Relaxed structures from a DFT study of an O vacancy holding one H in amorphous InGaZnO4 (cooled at 3 K/ps)

They can include metastable forms and reference structures, such as a clean host or a free molecule. Learned potentials proposed many of the starting structures, and made any amorphous part.

A periodic cell (Ga24HIn24O95Zn24, charge +1), relaxed in HSE06:
168
Lattice="12.8984 0 0 0 12.8984 0 0 0 12.8984" pbc="T T T"
Zn 3.331 6.605 0.218
O 1.502 2.897 0.256
O 7.768 4.27 0.314
O 11.362 1.336 0.414
O 4.687 2.217 0.389
Zn 8.046 6.33 0.393
O 12.679 7.07 0.372
Ga 7.852 12.16 0.391
O 9.686 11.704 0.478
O 11.58 4.005 0.576
O 5.803 12.199 0.642
Ga 10.965 7.674 0.866
O 7.85 1.014 1.043
Zn 5.84 4.771 1.138
O 9.766 6.378 1.118
O 6.417 6.742 1.378
O 4.943 9.376 1.373
O 7.604 10.56 1.432
Ga 0.92 12.145 1.436
In 12.787 2.411 1.535
O 3.921 5.058 1.498
Zn 10.715 0.004 1.725
In 3.154 3.085 1.65
O 2.589 7.658 1.707
In 5.803 1.104 1.839
In 8.38 2.856 1.794
O 0.977 5.091 1.826
O 12.132 11.516 1.833
Zn 9.351 10.15 1.979
Zn 10.834 5.004 2.121
Zn 3.158 9.478 2.112
Ga 5.924 10.661 2.139
O 2.354 11.256 2.115
O 10.842 8.937 2.239
In 0.691 7.134 2.322
O 0.87 0.815 2.442
O 6.467 3.141 2.571
O 3.995 1.493 2.888
Zn 3.474 6.315 2.978
O 9.506 3.917 3.102
O 11.731 6.567 3.097
Zn 3.333 12.538 3.133
O 12.188 3.487 3.23
O 5.276 12.038 3.164
O 10.22 1.163 3.252
In 6.681 7.463 3.263
O 2.112 3.23 3.507
Ga 0.825 4.504 3.638
O 8.694 8.171 3.613
In 11.786 10.405 3.568
O 9.661 11.117 3.726
O 7.113 0.937 3.877
Ga 10.446 7.603 3.947
O 6.308 9.508 3.888
O 1.763 6.167 4.027
O 3.311 9.421 4.129
Zn 8.889 0.061 4.231
O 4.794 6.9 4.189
Zn 0.679 0.381 4.303
Ga 11.046 2.48 4.259
Ga 6.348 2.609 4.446
O 7.123 5.789 4.432
O 4.88 3.76 4.723
In 1.388 9.671 4.814
In 8.298 9.834 4.809
Ga 5.983 12.557 4.827
In 3.378 2.247 4.851
In 8.78 4.766 4.927
O 2.545 0.159 4.969
O 12.617 11.699 5
Ga 5.437 5.459 5.122
O 11.13 8.971 5.129
Ga 4.831 9.614 5.068
O 10.146 6.327 5.337
O 12.381 1.573 5.355
O 7.524 11.67 5.465
O 5.254 1.242 5.641
O 0.269 4.747 5.638
H 12.665 7.852 5.626
O 10.36 3.468 5.678
O 4.806 11.373 5.728
O 7.499 3.25 5.756
Ga 1.443 6.202 5.84
O 0.595 7.832 6.133
O 9.511 0.544 6.17
Zn 11.349 5.089 6.329
In 11.455 12.726 6.331
Zn 0.575 2.843 6.437
Ga 3.226 12.037 6.389
Zn 9.07 2.338 6.644
O 2.474 2.877 6.591
O 8.036 8.756 6.574
O 5.149 8.832 6.689
O 2.148 10.545 6.691
O 2.874 6.083 6.875
Zn 9.052 7.167 6.859
Ga 11.285 9.359 6.946
O 5.433 5.553 6.953
O 10.283 10.939 7.214
In 8.254 12.13 7.35
O 8.541 5.406 7.359
Ga 5.244 1.248 7.54
In 6.814 4.202 7.737
O 3.764 0.158 7.827
In 4.357 7.236 7.768
O 10.62 7.916 7.818
Ga 6.67 9.084 7.763
In 3.4 4.214 7.878
O 6.884 0.671 8.118
O 5.117 2.993 8.097
O 12.562 2.667 8.153
O 12.606 9.834 8.214
O 12.216 12.687 8.215
O 11.403 5.21 8.34
Ga 1.558 9.893 8.325
O 8.564 2.944 8.366
O 7.185 10.666 8.536
O 1.521 4.766 8.813
O 2.666 8.367 8.937
O 6.006 7.863 8.964
Ga 12.689 1.204 9.23
Ga 12.757 4.173 9.152
Ga 11.361 6.946 9.16
In 11.086 11.226 9.202
In 9.292 4.778 9.273
O 9.123 12.548 9.335
O 4.006 5.751 9.437
Zn 2.979 12.798 9.57
In 8.086 1.471 9.741
O 2.271 10.928 9.717
In 1.947 6.525 9.772
O 7.212 4.95 9.857
O 1.386 0.91 10.047
O 0.005 7.26 10.047
Ga 8.081 11.111 10.067
O 9.917 6.537 10.214
O 9.483 10.007 10.392
O 11.445 1.341 10.568
In 5.962 6.561 10.584
O 3.435 2.797 10.757
In 3.385 9.249 10.842
O 9.088 3.255 10.918
O 12.44 4.111 10.937
O 4.393 0.139 10.968
O 6.586 2.187 11.004
Zn 9.175 8.111 11.055
O 11.979 11.284 11.064
Zn 3.77 4.606 11.154
Zn 1.079 11.108 11.333
O 5.154 10.081 11.364
O 7.316 12.005 11.448
Ga 4.824 1.87 11.49
Ga 7.197 3.886 11.468
Zn 1.853 1.931 11.551
O 2.173 5.719 11.744
O 4.378 7.545 11.745
Zn 12.856 8.288 11.715
In 10.902 2.919 11.822
O 7.437 7.601 11.826
Ga 5.429 11.788 11.782
Zn 12.138 0.166 11.943
O 5.557 4.872 11.911
O 1.572 9.305 11.855
Zn 10.527 10.529 12.135
O 10.833 8.635 12.193
O 1.058 12.612 12.568
In 0.431 4.989 12.697
Zn 5.837 8.473 12.826

A periodic cell (Ga24HIn24O95Zn24, charge +1), relaxed in r2SCAN:
168
Lattice="12.8984 0 0 0 12.8984 0 0 0 12.8984" pbc="T T T"
O 1.497 2.871 0.232
Zn 5.9 8.172 0.23
O 9.691 11.897 0.18
O 11.475 1.318 0.344
O 12.644 7.039 0.339
Ga 7.873 12.184 0.31
O 4.636 2.224 0.402
O 7.791 4.247 0.407
Zn 8.106 6.244 0.466
O 11.532 4.023 0.592
O 5.854 12.193 0.552
Ga 10.932 7.686 0.822
O 7.838 1.006 1.065
Zn 5.854 4.745 1.229
O 4.813 9.511 1.154
O 9.754 6.435 1.36
O 7.638 10.554 1.375
Ga 0.886 12.153 1.381
O 6.506 6.777 1.529
Zn 10.593 0.04 1.556
In 12.795 2.429 1.553
In 3.109 3.083 1.71
O 4.01 4.94 1.699
O 2.558 7.724 1.707
In 5.784 1.104 1.824
O 0.988 4.947 1.849
O 12.068 11.602 1.79
In 8.433 2.803 1.885
Ga 5.905 10.654 2.052
Zn 10.859 4.985 2.192
In 0.713 6.98 2.245
Zn 3.163 9.531 2.158
O 10.854 8.892 2.285
Zn 9.016 9.767 2.33
O 2.192 11.218 2.291
O 0.93 0.816 2.398
O 6.5 3.111 2.635
O 3.984 1.504 2.939
Zn 3.541 6.317 2.922
O 10.116 1.222 3.101
O 5.244 12.058 3.079
Zn 3.303 12.569 3.132
O 9.543 3.899 3.224
O 11.825 6.506 3.181
O 12.178 3.467 3.276
In 6.74 7.53 3.442
In 11.604 10.524 3.433
O 2.032 3.161 3.619
Ga 0.811 4.501 3.732
O 6.107 9.522 3.704
O 9.645 11.186 3.742
O 8.74 8.372 3.777
O 7.068 0.902 3.909
Ga 10.504 7.58 3.925
O 1.783 6.201 3.985
Zn 8.829 0.087 4.164
Ga 10.924 2.503 4.216
O 4.77 6.947 4.239
O 3.124 9.375 4.183
Zn 0.742 0.433 4.254
Ga 6.348 2.59 4.493
O 7.121 5.769 4.455
O 4.899 3.755 4.822
Ga 5.974 12.48 4.794
In 3.385 2.275 4.935
O 12.86 11.427 4.876
O 2.529 0.163 5.009
In 8.77 4.764 5.046
O 11.135 9.053 5.05
Ga 4.784 9.569 4.999
Ga 5.408 5.485 5.165
In 1.491 9.967 5.193
O 12.313 1.43 5.273
O 10.156 6.36 5.342
In 8.907 9.928 5.361
O 7.509 11.579 5.453
O 5.219 1.175 5.706
O 10.42 3.46 5.743
O 0.281 4.843 5.671
O 4.732 11.344 5.651
O 7.513 3.191 5.816
Ga 1.45 6.374 5.792
O 9.509 0.606 6.031
O 0.708 8.113 5.996
In 11.412 12.59 6.213
Zn 0.513 2.8 6.386
Zn 11.364 5.111 6.375
Ga 3.32 12.187 6.468
O 5.133 8.806 6.616
Zn 9.137 2.341 6.728
O 2.397 2.829 6.678
O 2.913 5.998 6.748
O 8.013 8.617 6.694
Ga 11.969 8.748 6.719
O 2.197 10.789 6.935
O 10.117 10.964 6.937
O 5.571 5.655 6.982
Zn 9.094 7.105 6.959
O 8.6 5.318 7.343
In 8.181 12.275 7.299
Ga 5.22 1.296 7.617
In 4.314 7.205 7.718
O 10.816 7.774 7.713
In 6.8 4.164 7.772
Ga 6.589 9.107 7.757
O 3.774 0.189 7.975
In 3.266 4.209 8.017
O 12.546 2.648 8.114
O 5.045 3.051 8.102
O 12.662 9.806 8.088
O 12.149 12.602 8.107
O 6.844 0.729 8.203
O 8.569 2.861 8.443
O 11.374 5.144 8.411
O 7.103 10.73 8.406
Ga 1.585 9.916 8.452
O 2.73 8.418 8.724
O 1.452 4.956 8.858
In 10.945 11.052 8.978
O 5.82 8.017 9.051
Ga 12.559 1.132 9.152
Ga 12.782 4.135 9.152
Ga 11.328 6.89 9.236
O 9.117 12.478 9.233
In 9.302 4.684 9.305
O 3.976 5.808 9.483
Zn 2.851 12.774 9.681
In 8.089 1.373 9.881
O 7.208 4.92 9.859
In 1.947 6.702 9.938
O 2.196 10.868 9.937
O 1.273 0.957 10.009
Ga 7.948 11.096 9.989
O 12.813 7.324 10.131
O 9.806 6.535 10.164
O 9.337 9.937 10.279
O 11.304 1.294 10.482
In 3.813 9.221 10.527
In 6.01 6.543 10.569
O 3.393 2.929 10.697
O 11.869 11.242 10.842
O 12.523 3.949 10.949
O 5.439 10.323 10.896
O 4.28 0.23 11.001
O 6.525 2.215 11.028
O 9.052 3.23 11.004
Zn 9.08 8.102 11.063
Zn 3.802 4.694 11.315
O 7.356 12.259 11.301
Zn 1.759 2.098 11.416
O 2.089 8.365 11.395
Zn 0.892 10.844 11.421
Ga 4.743 1.959 11.487
Ga 7.194 3.874 11.536
Ga 5.462 11.921 11.667
Zn 12.105 0.089 11.8
In 10.902 2.856 11.835
O 4.615 7.617 11.764
Zn 0.069 8.382 11.769
O 2.2 5.665 11.854
O 7.474 7.459 11.913
O 5.605 4.878 11.993
Zn 10.443 10.525 12.016
O 10.635 8.631 12.208
O 1 12.471 12.499
H 0.3 9.796 12.612
In 0.447 4.915 12.691
Zn 2.984 7.244 12.788

A periodic cell (Ga24HIn24O95Zn24, charge +1), relaxed in HSE06:
168
Lattice="12.8984 0 0 0 12.8984 0 0 0 12.8984" pbc="T T T"
Zn 5.892 8.208 0.201
O 9.695 11.895 0.202
O 1.499 2.851 0.256
O 12.632 7.043 0.339
Ga 7.88 12.183 0.334
O 11.438 1.348 0.359
O 4.666 2.21 0.422
O 7.746 4.275 0.382
Zn 8.101 6.276 0.457
O 11.548 4.022 0.586
O 5.859 12.2 0.581
Ga 10.929 7.692 0.834
O 7.853 1.006 1.106
Zn 5.807 4.814 1.134
O 4.813 9.525 1.165
O 9.75 6.434 1.346
O 7.634 10.557 1.389
Ga 0.877 12.156 1.399
O 6.501 6.809 1.513
Zn 10.605 0.039 1.576
In 12.787 2.424 1.551
In 3.128 3.068 1.701
O 3.991 4.933 1.682
O 2.534 7.722 1.699
In 5.791 1.094 1.849
In 8.369 2.852 1.843
O 0.97 4.954 1.841
O 12.073 11.577 1.808
Ga 5.907 10.657 2.066
Zn 10.857 4.982 2.178
In 0.699 6.97 2.231
Zn 3.154 9.524 2.156
O 10.844 8.896 2.296
O 2.2 11.227 2.276
O 0.888 0.812 2.417
Zn 9.002 9.767 2.357
O 6.484 3.077 2.658
O 3.977 1.49 2.931
Zn 3.519 6.311 2.91
O 5.259 12.055 3.104
Zn 3.316 12.551 3.144
O 10.204 1.144 3.184
O 9.533 3.867 3.173
O 11.811 6.524 3.159
O 12.189 3.453 3.279
In 6.728 7.527 3.435
In 11.582 10.526 3.448
O 2.056 3.177 3.594
Ga 0.817 4.495 3.721
O 6.096 9.508 3.706
O 8.725 8.368 3.788
O 9.633 11.168 3.77
Ga 10.492 7.585 3.92
O 7.085 0.884 3.95
O 1.765 6.201 3.972
Zn 8.849 0.091 4.196
Ga 10.968 2.467 4.23
O 4.774 6.916 4.211
O 3.125 9.404 4.196
Zn 0.735 0.41 4.269
Ga 6.351 2.569 4.506
O 7.131 5.785 4.464
O 4.905 3.741 4.82
Ga 5.989 12.474 4.816
In 3.39 2.273 4.905
O 12.849 11.404 4.887
O 2.531 0.162 5.015
In 8.774 4.744 4.99
Ga 4.787 9.587 5.006
Ga 5.417 5.469 5.141
O 11.118 9.051 5.053
In 1.499 9.982 5.207
O 12.336 1.42 5.315
O 10.141 6.334 5.307
In 8.913 9.927 5.379
O 7.506 11.558 5.494
O 5.215 1.177 5.705
O 10.411 3.454 5.71
O 0.28 4.855 5.661
O 4.735 11.351 5.666
O 7.513 3.212 5.805
Ga 1.431 6.394 5.77
O 0.702 8.138 5.965
O 9.508 0.598 6.081
In 11.409 12.601 6.242
Zn 0.539 2.804 6.407
Zn 11.355 5.102 6.36
Ga 3.326 12.197 6.473
O 2.427 2.864 6.639
O 5.155 8.81 6.612
Zn 9.125 2.356 6.714
O 8.044 8.632 6.718
Ga 11.973 8.761 6.71
O 2.876 6.066 6.761
Zn 9.105 7.095 6.93
O 2.201 10.8 6.943
O 5.51 5.628 6.963
O 10.13 10.971 6.959
O 8.591 5.319 7.335
In 8.175 12.269 7.32
Ga 5.217 1.321 7.609
In 4.32 7.229 7.713
O 10.857 7.725 7.666
In 6.798 4.193 7.754
Ga 6.609 9.111 7.762
In 3.29 4.262 7.94
O 3.781 0.205 7.971
O 12.593 2.639 8.136
O 5.051 3.074 8.093
O 12.666 9.807 8.085
O 12.14 12.61 8.127
O 6.84 0.741 8.187
O 8.561 2.885 8.434
O 11.377 5.119 8.403
O 7.114 10.727 8.438
Ga 1.589 9.918 8.455
O 2.739 8.429 8.739
O 1.476 4.934 8.859
O 5.859 7.979 9.017
In 10.956 11.055 8.984
Ga 12.588 1.127 9.174
Ga 12.797 4.136 9.158
Ga 11.343 6.868 9.207
In 9.293 4.703 9.29
O 9.097 12.514 9.254
O 3.969 5.816 9.459
Zn 2.889 12.767 9.686
In 8.079 1.409 9.841
O 7.204 4.934 9.844
In 1.944 6.687 9.924
O 2.187 10.862 9.944
O 1.294 0.924 10.024
Ga 7.981 11.111 10.001
O 9.81 6.549 10.121
O 12.82 7.322 10.095
O 9.37 9.952 10.257
O 11.336 1.332 10.495
In 6.005 6.557 10.562
In 3.755 9.218 10.562
O 3.414 2.869 10.748
O 11.85 11.275 10.846
O 12.492 4.005 10.948
O 5.375 10.287 10.943
O 4.306 0.203 11.03
O 6.553 2.207 11.035
O 9.063 3.268 10.992
Zn 9.093 8.104 11.044
Zn 3.785 4.667 11.241
O 7.347 12.19 11.345
O 2.075 8.319 11.395
Zn 0.871 10.905 11.413
Ga 4.777 1.926 11.516
Zn 1.799 2.017 11.468
Ga 7.192 3.889 11.502
Ga 5.464 11.88 11.706
Zn 12.057 0.105 11.831
In 10.905 2.885 11.828
O 2.192 5.637 11.834
O 4.605 7.605 11.758
Zn 0.073 8.36 11.757
O 5.588 4.877 11.941
O 7.471 7.471 11.887
Zn 10.449 10.525 12.025
O 10.604 8.633 12.23
O 0.971 12.509 12.524
H 0.295 9.806 12.574
In 0.454 4.901 12.689
Zn 2.978 7.201 12.783
